Relaxed surfaces of PN5S3F2 (R3m)

Miller indices refer to the conventional cell with roughly a = 18.9 Å, c = 5.3 Å. A slab's termination, or an adsorbate's site, needn't be the most stable one. Unless it was free, the lattice is the bulk crystal's, which may come from another functional.

A (40-41) slab (24 F, 60 N, 12 P and 36 S atoms), relaxed in r2SCAN+rVV10 with the first 60 atoms held:
132
Lattice="12.7431 0 0 -1.0834 12.6969 0 0 0 28.2051" pbc="T T F"
P 10.298 11.214 11.267
S 9.072 2.257 11.681
N 11.387 5.49 11.74
S 1.478 9.232 11.681
N 4.502 11.813 11.74
N 8.771 3.836 11.828
N 3.076 9.065 11.828
F 6.722 5.303 11.904
F 4.713 7.149 11.904
N 11.415 10.412 12.035
N 9.404 12.258 12.035
S 11.194 6.991 12.077
S 6.014 11.748 12.077
S 11.577 4.298 12.97
S 3.298 11.9 12.97
N 4.116 0.785 13.149
N 0.432 4.167 13.149
F 8.236 8.968 13.141
F 5.592 2.869 13.367
F 2.383 5.815 13.367
N 11.387 7.466 13.541
N 6.471 11.981 13.541
N 11.957 1.12 13.566
S 11.717 10.705 13.593
N 0.099 12.009 13.566
S 9.67 12.584 13.593
S 0.726 0.79 13.662
F 6.722 7.321 13.741
P 5.01 1.646 14.118
P 1.214 5.132 14.118
N 10.925 4.963 14.303
N 4.016 11.308 14.303
N 10.388 11.312 14.307
P 7.654 8.335 14.428
S 11.577 6.352 14.841
S 5.345 12.075 14.841
N 8.743 2.61 14.901
N 1.858 8.933 14.901
N 6.126 0.956 14.988
N 0.432 6.186 14.988
F 4.078 2.424 15.064
F 2.069 4.27 15.064
S 8.55 4.111 15.238
N 8.771 7.533 15.196
S 3.37 8.868 15.238
N 6.76 9.379 15.196
S 8.933 1.419 16.13
S 0.654 9.021 16.13
N 10.531 1.288 16.31
F 5.592 6.089 16.302
N 0.388 10.602 16.31
F 12.482 2.936 16.528
F 1.864 12.686 16.528
N 8.743 4.587 16.701
N 3.827 9.101 16.701
N 10.198 9.129 16.726
N 8.229 10.937 16.726
S 9.072 7.825 16.754
S 7.026 9.705 16.754
S 9.741 10.608 16.822
F 1.905 2.074 6.771
F 0.391 0.426 7.388
P 1.33 1.448 8.058
N 8.397 2.211 8.526
N 1.489 8.555 8.526
N 2.458 0.655 8.822
N 0.443 2.505 8.822
S 9.89 2.113 8.941
S 1.265 10.034 8.941
S 7.12 2.17 9.698
S 1.557 7.278 9.698
N 6.796 3.724 9.942
N 3.133 7.088 9.942
F 10.892 11.861 9.988
N 3.912 2.28 10.276
N 1.939 4.092 10.276
F 8.286 5.784 10.258
F 5.058 8.747 10.258
S 2.777 0.971 10.371
N 10.289 2.238 10.431
S 0.731 2.85 10.371
S 3.452 3.759 10.36
N 1.355 10.442 10.431
F 9.373 10.207 10.555
N 7.801 1.5 11.013
P 7.672 4.554 10.961
N 0.831 7.9 11.013
P 3.885 8.031 10.961
N 1.478 1.609 11.104
F 4.092 4.456 16.945
P 11.315 2.249 17.283
P 1.279 11.465 17.283
N 8.268 2.085 17.452
N 1.375 8.416 17.452
N 7.744 8.432 17.467
P 5.034 5.482 17.617
S 8.932 3.462 18.003
N 11.941 6.11 18.032
S 2.69 9.194 18.003
N 5.072 12.418 18.032
N 10.528 3.307 18.135
N 2.4 10.771 18.135
F 12.178 1.392 18.222
F 0.352 12.252 18.222
S 5.718 1.189 18.276
S 0.699 5.798 18.276
N 6.16 4.692 18.378
N 4.152 6.536 18.378
S 10.78 6.152 19.321
S 5.213 11.264 19.321
F 9.811 0.102 19.36
F -0.733 9.784 19.36
N 10.471 7.725 19.513
N 6.807 11.09 19.513
N 5.757 1.759 19.717
N 1.263 5.886 19.717
S 6.4 4.929 19.962
N 7.537 6.23 19.993
S 4.367 6.796 19.962
N 5.567 8.04 19.993
S 7.077 7.707 20.118
P 11.565 8.6 20.249
P 7.586 12.254 20.249
N 11.544 5.565 20.624
N 4.563 11.976 20.624
N 5.066 5.517 20.672
N 7.869 0.762 20.86
N 0.09 7.905 20.86
S 6.259 0.73 21.016
S 0.196 6.299 21.016
F 10.841 9.436 21.323
F 8.48 11.604 21.323

A (32-51) slab (24 F, 60 N, 12 P and 36 S atoms), relaxed in r2SCAN+rVV10 with the first 49 atoms held:
132
Lattice="10.9667 0 0 3.5632 15.5675 0 0 0 27.0081" pbc="T T F"
N 2.167 3.078 11.327
N 12.934 14.951 11.259
S 6.306 0.367 11.446
P 6.495 7.538 11.563
N 9.261 14.555 12.021
N 3.349 6.063 12.124
F 7.781 8.213 12.073
N 10.797 1.967 12.198
F 10.136 12.166 12.33
N 7.507 0.884 12.413
N 3.801 8.665 12.415
N 3.504 1.342 12.787
S 2.817 2.922 12.796
F 10.904 5.576 12.811
N 5.749 6.91 12.799
S 12.248 15.39 12.777
S 7.822 3.507 12.925
P 10.138 13.599 12.914
N 6.315 3.87 12.975
N 13.548 11.639 12.987
S 4.191 7.23 13.072
S 2.722 0.107 13.304
N 11.598 14.02 13.327
F 10.116 7.678 13.379
N 1.216 0.254 13.64
N 4.981 12.519 13.617
S 0.439 1.791 13.682
S 13.073 10.333 13.676
F 6.408 10.393 13.72
N 1.64 2.862 13.915
S 3.423 12.869 13.85
P 10.906 6.529 14.03
F 9.348 13.287 14.198
N 8.603 3.347 14.254
N 12.366 7.041 14.322
S 5.538 4.331 14.442
P 5.727 11.502 14.559
N 4.93 2.951 15.016
N 2.581 10.027 15.119
F 7.013 12.176 15.068
N 10.029 5.93 15.193
F 5.805 0.562 15.325
N 6.739 4.847 15.408
N 3.033 12.629 15.41
S 7.917 3.786 15.772
N 2.736 5.306 15.782
S 2.049 6.886 15.791
N 4.981 10.873 15.795
P 5.806 1.995 15.909
F 4.955 13.261 6.778
N 4.121 3.686 7.017
N 11.446 10.949 7.044
S 12.955 10.598 7.115
F 4.233 15.393 7.343
N 6.551 4.456 7.569
S 3.819 2.338 7.724
S 5.035 4.906 7.846
F 8.129 2.492 7.915
P 4.998 14.223 7.988
N 6.48 14.689 8.258
S 10.637 11.721 8.375
N 2.75 10.68 8.458
P 7.388 3.644 8.625
F 8.619 4.465 9.034
N 4.432 2.046 9.116
N 9.962 10.487 9.149
N 11.838 12.385 9.245
N 4.119 13.641 9.16
N 4.63 4.692 9.406
N 7.787 12.864 9.612
S 7.154 14.474 9.708
F 0.738 1.564 9.833
N 6.69 3.115 9.94
F 10.785 8.168 9.865
S 12.963 11.384 9.863
S 12.155 15.125 9.932
N 3.31 7.688 9.997
N 10.646 15.475 9.972
S 5.104 3.306 10.113
S 6.97 11.645 10.119
P 10.798 9.672 10.212
F 10.892 3.672 10.336
N 5.475 11.829 10.482
N 5.739 8.53 10.595
N 12.266 10.12 10.564
S 4.759 13.403 10.625
S 2.84 6.389 10.7
F 7.18 6.426 10.732
S 4.191 8.904 10.859
N 6.015 14.399 10.862
P 0.714 2.547 11.034
F 9.983 9.601 11.506
S 7.078 7.59 15.758
N 9.293 0.026 15.937
N 5.55 7.789 15.945
F 10.273 9.502 15.906
S 3.431 11.2 16.069
N 7.272 2.409 16.301
S 1.954 4.092 16.354
F 5.531 14.297 16.434
F 9.371 11.554 16.463
N 0.692 0.957 16.635
S 12.132 14.393 16.604
N 11.415 4.254 16.695
S 10.633 5.796 16.69
S 10.085 1.26 16.86
N 11.845 6.852 16.917
N 7.985 7.478 17.006
P 10.243 10.465 17.119
F 5.015 1.674 17.188
N 11.673 11.073 17.371
P 4.874 15.295 17.417
S 4.861 8.275 17.46
F 4.959 4.466 17.982
N 4.188 6.922 18.035
F 2.613 0.214 18.084
N 12.425 14.073 18.092
N 9.444 9.829 18.313
N 9.68 0.997 18.406
N 6.107 8.724 18.391
N 3.994 14.506 18.447
S 7.286 7.624 18.583
P 5.15 5.838 18.669
N 6.683 6.14 18.807
N 13.079 9.399 18.824
S 12.347 10.97 18.837
S 13.535 15.068 18.966
S 12.369 8.169 19.447
S 10.05 9.791 19.806
N 10.877 8.272 19.852
F 4.558 5.443 20.038
N 11.219 10.901 19.997

A (24-61) slab (24 F, 60 N, 12 P and 36 S atoms), relaxed in r2SCAN+rVV10 with the first 59 atoms held:
132
Lattice="11.3443 0 0 -1.217 17.1953 0 0 0 26.8162" pbc="T T F"
F 9.397 0.215 10.981
S 8.904 11.312 11.413
S 1.867 14.228 11.357
F 9.574 2.471 11.479
F -0.285 7.984 11.814
N 0.278 1.07 11.923
N 3.986 5.688 11.946
N 3.382 14.286 11.943
N 9.055 14.283 11.948
P 10.054 1.124 12.048
N 5.226 3.347 12.051
N 2.595 3.428 12.069
N 7.689 12.007 12.08
S 4.166 12.874 12.133
S 7.539 13.723 12.132
S 4.717 16.62 12.063
N 0.99 13.179 12.213
N 4.719 0.316 12.43
F 7.278 6.362 12.385
N 6.711 8.862 12.385
N 4.08 8.911 12.451
S 4.009 4.222 12.65
F 1.023 10.641 12.573
S 5.494 9.763 12.943
N 3.248 11.848 12.975
P 1.679 11.985 12.973
S 1.196 0.714 13.201
P 7.275 7.659 13.23
N 0.042 16.188 13.208
N 5.714 16.209 13.177
F 8.801 7.824 13.338
N 9.364 0.91 13.448
S 3.379 7.884 13.377
F 10.883 4.239 13.602
S 4.569 1.057 13.978
S -0.955 15.336 14.034
F -0.285 6.495 14.1
F 1.2 12.008 14.435
N 1.763 5.094 14.544
N 0.412 1.111 14.569
N 6.084 1.114 14.565
N 5.471 9.712 14.568
S 7.419 3.449 14.684
P 0.194 5.148 14.669
N 6.711 7.371 14.672
N 4.08 7.452 14.691
N 9.174 16.031 14.701
N 3.692 0.007 14.834
S 10.241 0.552 14.753
S 5.651 16.898 14.754
F 8.763 10.386 15.007
N 8.196 12.886 15.006
N 6.204 4.34 15.051
N 5.565 12.935 15.072
F 2.508 14.665 15.195
S 5.494 8.246 15.271
S 6.979 13.787 15.564
N 4.733 15.872 15.596
P 3.165 16.009 15.595
S 1.72 8.288 6.883
N 3.666 0.703 7.095
N 1.068 0.865 7.243
N 0.473 9.167 7.157
F 3.22 15.48 7.263
S 2.536 1.684 7.681
N 2.759 8.029 8.002
P 3.185 16.839 7.995
F 4.695 17.12 7.979
S -0.701 16.933 8.155
F 6.733 13.35 8.363
S 0.332 10.102 8.618
F 6.884 15.618 8.824
N 1.869 10.259 9.126
N 2.516 1.665 9.305
N 8.947 14.241 9.29
S 3.244 12.636 9.435
P 7.375 14.284 9.414
N 0.123 16.466 9.381
S 2.688 8.906 9.507
N 2.742 16.642 9.499
N -0.505 9.135 9.584
N 5.019 4.7 9.689
F 5.686 2.243 9.78
N 2.016 13.509 9.798
N 2.433 4.993 9.906
F -0.325 6.609 9.941
S 2.649 0.214 10.03
S 3.948 5.722 10.32
P 0.226 7.982 10.377
N 1.802 7.952 10.436
N 4.223 12.184 10.542
P 5.693 3.577 10.563
F 7.218 3.787 10.567
N 9.89 12.156 10.563
S 9.844 13.891 10.584
S 1.804 3.927 10.838
N 6.68 14.072 10.811
N 2.714 3.033 15.844
N 8.427 3.017 15.775
S 2.689 4.758 15.821
P 8.666 11.652 15.882
S 4.747 12.04 16.04
N 10.87 4.914 16.072
F 1.241 8.022 16.062
F 10.177 11.825 16.14
S 6.082 5.08 16.62
S 1.761 2.224 16.758
F 0.991 10.197 16.791
F 2.673 16.026 17.053
N 7.586 5.08 17.217
N 1.932 5.197 17.189
N 3.24 9.154 17.223
N 7.926 11.301 17.219
N 6.949 13.784 17.186
P 1.681 8.897 17.259
S 8.304 3.636 17.382
S 0.41 4.664 17.394
N 5.354 11.667 17.415
N 0.576 2.94 17.457
N 5.143 4.061 17.455
F 5.047 1.502 17.626
S 6.881 12.328 17.897
N 7.329 2.557 18.085
P 5.775 2.776 18.12
N 4.32 7.112 18.497
N 0.999 8.372 18.571
S 4.097 8.829 18.555
S 3.494 6.144 19.386
F 5.283 2.718 19.58
N 3.213 9.11 19.886
S 1.79 8.33 19.98
N 2.227 6.663 20.108

A (21-31) slab (18 F, 45 N, 9 P and 27 S atoms), relaxed in r2SCAN+rVV10 with the first 39 atoms held:
99
Lattice="10.9667 0 0 4.3312 11.9844 0 0 0 26.3853" pbc="T T F"
N 5.547 5.06 10.85
F 10.136 6.752 11.117
F 7.013 9.49 11.062
N 4.981 8.047 11.44
N 11.839 3.849 11.509
N 14 9.843 11.506
S 3.423 8.289 11.784
N 7.835 4.233 11.958
F 9.348 8.646 12.194
F 5.037 1.269 12.299
S 4.77 5.139 12.385
P 10.138 7.37 12.536
N 4.162 3.659 12.596
N 8.449 0.594 12.803
N 11.598 7.794 12.947
S 12.305 11.143 13.144
P 5.038 2.511 13.223
F 5.639 11.189 13.202
S 7.149 4.28 13.537
N 5.971 5.398 13.451
N 9.261 6.5 13.513
N 10.848 1.29 13.633
N 6.498 2.815 13.728
S 9.29 1.57 13.947
N 12.934 5.748 13.927
S 12.153 4.423 14.119
P 0.628 0.069 14.291
S 12.248 7.276 14.33
F 4.249 1.888 14.388
N 10.646 4.481 14.481
N 12.78 10.485 14.465
S 6.286 7.81 14.602
N 4.779 8.149 14.741
S 9.87 5.959 14.906
F 1.914 0.595 14.953
F 9.368 9.841 15.008
N 4.213 11.136 15.331
N 8.9 0.947 15.397
N 11.071 6.938 15.399
S 7.845 1.057 6.866
N 6.328 1.377 6.898
F 10.789 3.755 7.261
N 8.626 0.83 8.182
F 10.047 5.67 8.337
S 5.522 1.816 8.375
P 10.824 4.384 8.674
N 4.837 0.44 8.839
N 13.571 9.507 8.893
F 9.994 9.996 8.921
N 12.301 4.78 9.054
S 13.113 8.065 9.227
F 6.391 8.103 9.311
N 6.724 2.248 9.378
P 10.025 11.364 9.637
S 7.858 1.134 9.719
N 9.952 3.52 9.661
N 4.985 10.194 9.738
N 2.663 2.694 9.909
N 11.508 11.7 10.046
S 1.857 1.38 10.084
S 14.405 10.481 10.072
S 2.01 4.223 10.409
P 5.727 8.97 10.405
N 11.328 1.448 10.482
N 13.585 7.387 10.537
S 7.056 4.738 10.719
F 9.239 10.966 10.89
S 10.594 2.927 11.02
S 13.63 11.386 15.68
N 7.07 7.301 15.835
F 4.189 4.395 16.018
F 8.601 11.691 16.154
S 4.008 8.243 16.293
N 3.344 6.778 16.473
P 9.404 10.408 16.453
N 7.737 3.661 16.632
F 11.382 2.261 16.809
N 10.87 10.826 16.842
S 6.993 2.34 16.961
P 4.212 5.582 17.019
N 5.215 8.466 17.346
S 6.348 7.311 17.412
N 8.563 9.497 17.418
N 5.681 5.842 17.507
N 10.102 4.364 17.565
S 8.529 4.609 17.849
N 12.207 8.834 17.904
P 10.707 2.97 18.008
F 3.42 4.89 18.143
S 11.446 7.505 18.157
N 7.27 1.636 18.314
S 11.496 10.37 18.263
N 9.938 7.553 18.516
N 9.809 1.941 18.78
F 11.997 3.258 18.801
S 9.147 9.054 18.857
N 8.106 3.954 19.27
N 10.33 10.051 19.342
S 8.384 2.361 19.423

A (10-11) slab (18 F, 45 N, 9 P and 27 S atoms), relaxed in r2SCAN+rVV10 with the first 40 atoms held:
99
Lattice="10.9667 0 0 -5.0993 9.7091 0 0 0 28.4292" pbc="T T F"
S 7.822 1.595 11.623
S -2.225 7.666 11.623
F 5.805 5.394 11.694
F 2.076 7.647 11.694
N 6.315 1.34 11.886
N -1.75 6.214 11.886
N 1.64 2.714 12.004
N 8.603 2.542 12.57
N -1.75 8.798 12.57
F 5.805 9.606 12.809
N 4.93 3.323 12.925
N 0.65 5.91 12.925
P 5.806 4.627 13.038
P 1.396 7.292 13.038
S 5.538 1.883 13.324
S -0.908 5.779 13.324
N 7.267 4.55 13.623
N 0.65 8.549 13.623
F 5.017 5.664 13.856
F 2.682 7.075 13.856
S 7.917 3.132 14.035
S -0.908 8.465 14.035
N 6.739 2.073 14.404
N -1.298 6.93 14.404
P 5.806 9.608 14.357
S 1.954 3.234 14.626
F 5.017 8.302 14.554
N 10.029 1.088 14.903
N -3.7 9.385 14.903
N 2.736 1.943 14.981
N 0.448 3.325 14.981
S 2.049 0.705 15.963
S -0.329 2.142 15.963
S 7.054 0.324 16.425
S -2.993 6.395 16.425
F 5.037 4.123 16.497
F 1.308 6.376 16.497
N 5.547 0.069 16.688
N -2.518 4.943 16.688
N 0.872 1.443 16.807
S 8.601 3.161 6.701
S -1.201 9.084 6.701
N 7.108 2.829 6.947
N -0.8 7.608 6.947
F 6.451 6.929 7.14
F 3.134 8.933 7.14
N 4.353 0.488 7.676
N -1.592 4.08 7.676
F 0.704 1.164 8.02
N 5.696 4.695 8.121
N 1.508 7.226 8.121
S 6.338 3.257 8.448
P 6.517 6.015 8.383
S -0.064 7.125 8.448
P 2.295 8.567 8.383
N 6.638 0.14 8.9
N -2.962 5.942 8.9
S 5.061 0.088 9.219
S -2.275 4.521 9.219
F 5.713 6.905 9.339
F 3.457 8.269 9.339
N 7.563 3.394 9.502
N -0.512 8.273 9.502
P 0.692 1.145 9.57
F 5.77 9.547 9.741
S 2.687 4.447 9.756
N 2.153 0.916 10.112
N -0.19 2.332 10.112
N 3.479 3.165 10.122
N 1.185 4.552 10.122
S 2.803 1.951 11.168
S 0.424 3.389 11.168
N 7.844 1.264 17.368
N -2.528 7.533 17.368
F 5.157 8.534 17.648
N 4.164 2.044 17.725
N -0.126 4.636 17.725
P 5.039 3.348 17.843
P 0.621 6.017 17.843
S 4.781 0.605 18.148
S -1.687 4.514 18.148
N 6.501 3.264 18.406
N -0.134 7.273 18.406
F 4.251 4.39 18.656
F 1.909 5.805 18.656
S 7.141 1.85 18.846
S -1.683 7.183 18.846
N 5.985 0.777 19.214
N -2.095 5.66 19.214
P 5.141 8.508 19.198
F 4.349 7.197 19.349
S 1.286 2.127 19.584
N 6.595 8.284 19.757
N 4.268 9.691 19.757
N 2.065 0.828 19.916
N -0.227 2.213 19.916
S 9.956 0.992 20.865
S -3.751 9.276 20.865
N 0.183 0.303 21.719

A (02-21) slab (18 F, 45 N, 9 P and 27 S atoms), relaxed in r2SCAN+rVV10 with the first 36 atoms held:
99
Lattice="11.3443 0 0 -4.1871 10.5433 0 0 0 26.7767" pbc="T T F"
F 9.98 1.869 11.095
F -1.947 9.965 11.095
F 2.417 3.56 11.406
S 5.934 8.741 11.641
N 9.413 4.038 12.338
N 0.278 10.239 12.338
N 6.782 4.048 12.42
N 1.259 7.797 12.42
N 6.931 7.83 12.403
N 4.719 9.332 12.403
P 9.977 2.574 12.473
P -1.291 10.223 12.473
F 2.417 1.131 12.649
F 0.159 2.664 12.649
S 6.081 2.696 12.713
S 0.262 6.646 12.713
S 8.196 4.542 13.27
S 1.196 9.294 13.27
F 3.725 5.488 13.386
N 9.413 1.607 13.581
N 6.782 1.668 13.638
N -0.953 6.918 13.638
N -1.981 9.342 13.581
S 6.868 7.644 14.114
S 4.569 9.205 14.114
N 5.95 6.335 14.335
N 3.692 7.869 14.335
P 4.382 6.454 14.401
S 8.196 2.068 14.536
S -1.103 8.381 14.536
N 8.174 3.69 14.654
N 0.412 8.958 14.654
N 6.084 8.963 14.652
F 3.725 1.609 15.371
F 0.121 4.056 15.371
F 3.902 5.748 15.681
F 7.826 7.958 6.838
F 4.507 10.211 6.838
S 4.359 6.421 7.287
N 5.328 1.717 7.963
N 7.941 1.836 7.965
N 5.378 5.527 8.036
N -0.371 5.586 7.963
N 3.152 7.038 8.036
N -1.224 8.058 7.965
P 8.609 0.425 8.183
P -2.782 8.158 8.183
S 4.717 0.324 8.26
S -1.44 4.504 8.26
F 10.118 0.635 8.392
F -3.144 9.638 8.392
S 6.69 2.302 8.867
S -0.329 7.067 8.867
F 2.218 3.267 9.111
N 8.716 4.826 9.201
N 1.268 9.882 9.201
N 7.857 7.303 9.304
N 3.887 9.998 9.304
S 5.357 5.415 9.774
S 3.055 6.977 9.774
N 4.446 4.115 10.029
N 2.184 5.651 10.029
P 2.877 4.238 10.116
S 8.709 6.258 10.191
S 2.602 10.404 10.191
N 6.637 1.473 10.259
N -1.081 6.712 10.259
N 4.587 6.757 10.256
S 0.33 0.486 15.896
N 10.435 1.045 16.638
N 5.972 1.958 16.593
N 8.333 6.244 16.63
N -0.385 6.273 16.593
N 2.728 10.049 16.63
N -2.88 10.084 16.638
P 4.407 1.841 16.747
P 0.084 4.775 16.747
F 3.854 3.259 16.982
F 1.607 4.785 16.982
S 7.525 4.999 17.078
S 1.869 8.839 17.078
S 6.918 1.002 17.498
S -1.623 6.799 17.498
F 5.236 7.714 17.455
N 3.799 0.859 17.809
N -0.604 3.848 17.809
N 8.148 4.025 18.111
N 0.733 9.059 18.111
S 10.26 0.857 18.355
S -2.99 9.851 18.355
N 7.434 8.532 18.488
P 5.866 8.642 18.528
N 5.186 10.058 18.488
S 4.723 0.064 18.869
N 0.422 0.622 18.901
N 6.219 0.683 18.923
S -1.684 4.413 18.869
N -1.661 6.032 18.923
F 5.347 7.877 19.757

A (13-41) slab (24 F, 60 N, 12 P and 36 S atoms), relaxed in r2SCAN+rVV10 with the first 68 atoms held:
132
Lattice="11.3443 0 0 -2.7021 13.4296 0 0 0 29.4848" pbc="T T F"
N 4.465 1.269 11.267
P 2.896 1.298 11.401
N 8.906 0.43 11.617
N 9.413 3.478 11.837
N 6.782 3.553 11.871
N 2.744 12.41 12.122
N 8.416 12.437 12.095
N 8.174 5.793 12.192
S 5.383 0.671 12.452
F 3.902 8.071 12.51
S 8.196 4.219 12.595
N 2.207 0.815 12.732
F 0.121 6.369 12.754
S 1.747 11.413 12.766
N -0.446 8.821 13.241
S 8.756 0.855 13.28
N 8.267 8.856 13.316
F 3.725 4.049 13.533
N 0.532 11.965 13.556
P 0.118 7.476 13.836
F 5.21 10.529 13.774
S 8.353 12.805 13.777
S 3.084 0.208 13.942
N 4.599 0.793 13.871
N 10.272 0.797 13.867
N 5.177 13.088 13.915
F 1.644 7.617 13.974
S 7.566 7.668 14.024
S -1.663 9.596 13.964
S 0.262 3.063 14.44
N 7.436 11.634 14.403
P 5.867 11.769 14.428
F 3.902 6.164 14.462
N 5.95 4.704 14.624
P 4.382 4.732 14.757
N 10.391 3.865 14.974
N -0.446 6.913 15.194
N 8.267 6.988 15.228
N 1.259 2.442 15.452
N 6.931 2.416 15.479
N -1.686 9.228 15.548
S 6.868 4.106 15.808
F 5.387 11.506 15.866
S 9.681 7.653 15.952
S 5.934 1.418 16.123
N 3.692 4.25 16.088
F 1.606 9.804 16.111
S 10.241 4.29 16.637
N 1.039 12.256 16.598
N -1.593 12.291 16.672
N 4.719 1.971 16.913
F 5.21 7.484 16.89
F 9.397 0.534 17.13
S 1.196 2.81 17.134
N 0.412 4.232 17.223
N 6.084 4.228 17.227
P 1.603 10.911 17.192
N 9.364 3.093 17.271
S 4.569 3.643 17.299
F 3.129 11.052 17.33
S -0.178 13.03 17.321
S 9.051 11.103 17.38
N 0.278 1.64 17.76
P 10.054 1.774 17.785
S 1.747 6.498 17.797
F 5.387 9.599 17.818
N 7.436 8.139 17.98
P 5.867 8.167 18.114
F 9.17 10.752 6.849
S 5.861 9.435 7.714
F -1.882 12.878 7.73
N 0.121 11.327 7.807
P -1.435 11.436 8.022
N 4.645 10.259 8.212
N 1.127 9.043 8.585
N 6.892 8.867 8.719
S 1.081 10.738 8.953
S 0.093 8.072 9.214
F 10.084 2.978 9.429
N -2.077 10.992 9.393
N 6.873 5.359 9.894
N 9.49 5.423 9.911
S 4.542 10.803 9.863
N -1.108 8.637 10.014
F 2.236 0.606 10.18
F 3.728 7.097 10.408
S 6.854 9.344 10.394
N 0.37 10.813 10.41
N 6.076 10.77 10.386
P 10.039 4.072 10.519
S -1.163 10.296 10.525
S 6.141 4.201 10.619
S 8.241 6.157 10.611
N 3.668 9.649 10.561
F 0.211 4.227 10.716
F 2.419 2.728 11.089
N 5.938 8.208 11.057
P 4.368 8.333 11.08
S 7.431 13.079 11.088
N 0.522 7.29 18.323
N 1.018 10.348 18.536
N -1.608 10.439 18.601
N 2.738 5.861 18.802
N 8.37 5.853 18.853
N -0.212 12.675 18.904
F 9.571 1.504 19.22
S 8.351 7.548 19.179
F 2.894 13.274 19.19
S -0.174 11.102 19.309
N 5.195 7.657 19.438
S 7.425 4.875 19.597
N 2.671 2.297 19.942
N 5.305 2.279 19.98
S 0.374 7.692 20.005
F -0.469 3.937 20.332
P 5.609 0.789 20.417
N 6.239 5.447 20.417
S 2.649 6.218 20.497
N -0.517 6.486 20.598
N 1.886 7.644 20.58
N 7.601 7.715 20.603
F 7.122 0.692 20.704
S 1.746 1.304 20.693
S 4.053 3.015 20.697
S 6.083 7.152 20.691
N 1.728 5.026 21.076
P 0.16 5.148 21.073
N 4.787 0.133 21.581
N 2.261 0.615 21.98
N 3.981 2.598 22.26
F -0.367 4.801 22.475
S 3.843 1.008 22.562
